Relaxed point defects in La2B9Al2 (I4/mmm)

Each is one defect in a periodic cell, named by the atoms that it adds and removes. Nearby atoms may have rearranged, and its site needn't be the most stable one. Unless it was free, the lattice is the bulk crystal's, which may come from another functional.

Ag in place of one Al atom (AgAl15B72La16), relaxed in r2SCAN:
104
Lattice="8.3654 0 0 -4.1827 -8.3654 0 18.8222 -2.0914 -18.1528" pbc="T T T"
B 20.077 -10.455 -18.15
B 18.825 -9.203 -18.151
B 23.007 -3.342 -18.151
B 21.755 -2.09 -18.15
B 18.825 -6.272 -16.91
B 23.008 -6.272 -16.912
B 18.825 -2.091 -16.91
B 23.008 -2.092 -16.908
La 16.735 -8.362 -16.047
La 20.914 -8.362 -16.047
La 16.733 -4.182 -16.043
La 20.916 -4.182 -16.044
B 14.642 -6.272 -15.253
B 18.825 -6.271 -15.25
B 18.825 -2.092 -15.252
B 23.007 -2.093 -15.249
B 14.643 -9.201 -14.004
B 18.825 -9.201 -14.006
B 14.642 -7.527 -14.004
B 18.825 -7.527 -14.007
B 13.389 -6.273 -14.005
B 15.896 -6.272 -14.006
B 17.571 -6.274 -14.002
B 20.08 -6.273 -14.002
B 14.643 -5.017 -14.002
B 18.825 -5.018 -14
B 14.642 -3.345 -13.999
B 18.825 -3.345 -14.001
B 15.897 -2.089 -14.002
B 17.571 -2.09 -14.004
B 20.079 -2.09 -14.005
B 21.753 -2.09 -14.001
B 14.644 -6.27 -12.743
B 18.826 -6.277 -12.74
B 14.643 -2.087 -12.739
B 18.826 -2.093 -12.743
La 12.548 -8.361 -12.107
La 16.732 -8.363 -12.107
La 12.548 -4.181 -12.092
La 16.732 -4.181 -12.09
Al 10.459 -6.288 -10.622
Al 14.642 -6.312 -10.636
Al 14.641 -2.073 -10.621
Al 18.824 -2.048 -10.635
Ag 6.276 -8.362 -9.077
Al 8.356 -6.291 -9.075
Al 12.562 -6.292 -9.075
Al 10.461 -4.171 -9.1
Al 14.644 -4.189 -9.099
Al 12.538 -2.075 -9.075
Al 16.746 -2.075 -9.075
Al 10.458 -8.363 -9.023
Al 4.23 -8.367 -7.514
Al 8.322 -8.366 -7.514
Al 8.369 -4.184 -7.531
Al 12.552 -4.183 -7.532
La 10.462 -6.289 -6.057
La 6.278 -2.078 -6.057
La 6.278 -6.268 -6.049
La 10.462 -2.097 -6.049
B 4.18 -8.364 -5.408
B 8.369 -8.364 -5.407
B 4.183 -4.181 -5.413
B 8.366 -4.182 -5.412
B 4.185 -5.436 -4.152
B 8.367 -5.436 -4.151
B 4.184 -2.926 -4.151
B 8.368 -2.927 -4.152
B 1.256 -8.364 -4.145
B 2.93 -8.365 -4.145
B 5.439 -8.364 -4.147
B 7.113 -8.364 -4.146
B 4.186 -7.109 -4.147
B 8.367 -7.109 -4.146
B 2.93 -4.184 -4.148
B 5.439 -4.179 -4.149
B 7.113 -4.179 -4.148
B 9.621 -4.184 -4.149
B 4.183 -1.253 -4.146
B 8.368 -1.254 -4.147
B 0.002 -8.363 -2.897
B 4.186 -8.363 -2.899
B 4.185 -4.182 -2.903
B 8.368 -4.18 -2.902
La 2.094 -6.274 -2.105
La 6.276 -6.272 -2.105
La 2.094 -2.091 -2.106
La 6.277 -2.09 -2.106
B 0.002 -8.362 -1.239
B 4.185 -8.363 -1.24
B 0.002 -4.181 -1.243
B 4.185 -4.181 -1.243
B -2.928 -8.364 0.002
B 2.933 -8.364 0.001
B 4.185 -7.111 0.001
B 0.002 -5.433 0.001
B 4.185 -5.433 0
B -1.25 -4.18 0
B 1.255 -4.181 0.001
B 2.932 -4.181 0
B 5.438 -4.18 0
B 0.003 -2.928 -0.001
B 4.185 -2.929 -0.001
B 0.003 -1.251 0.001
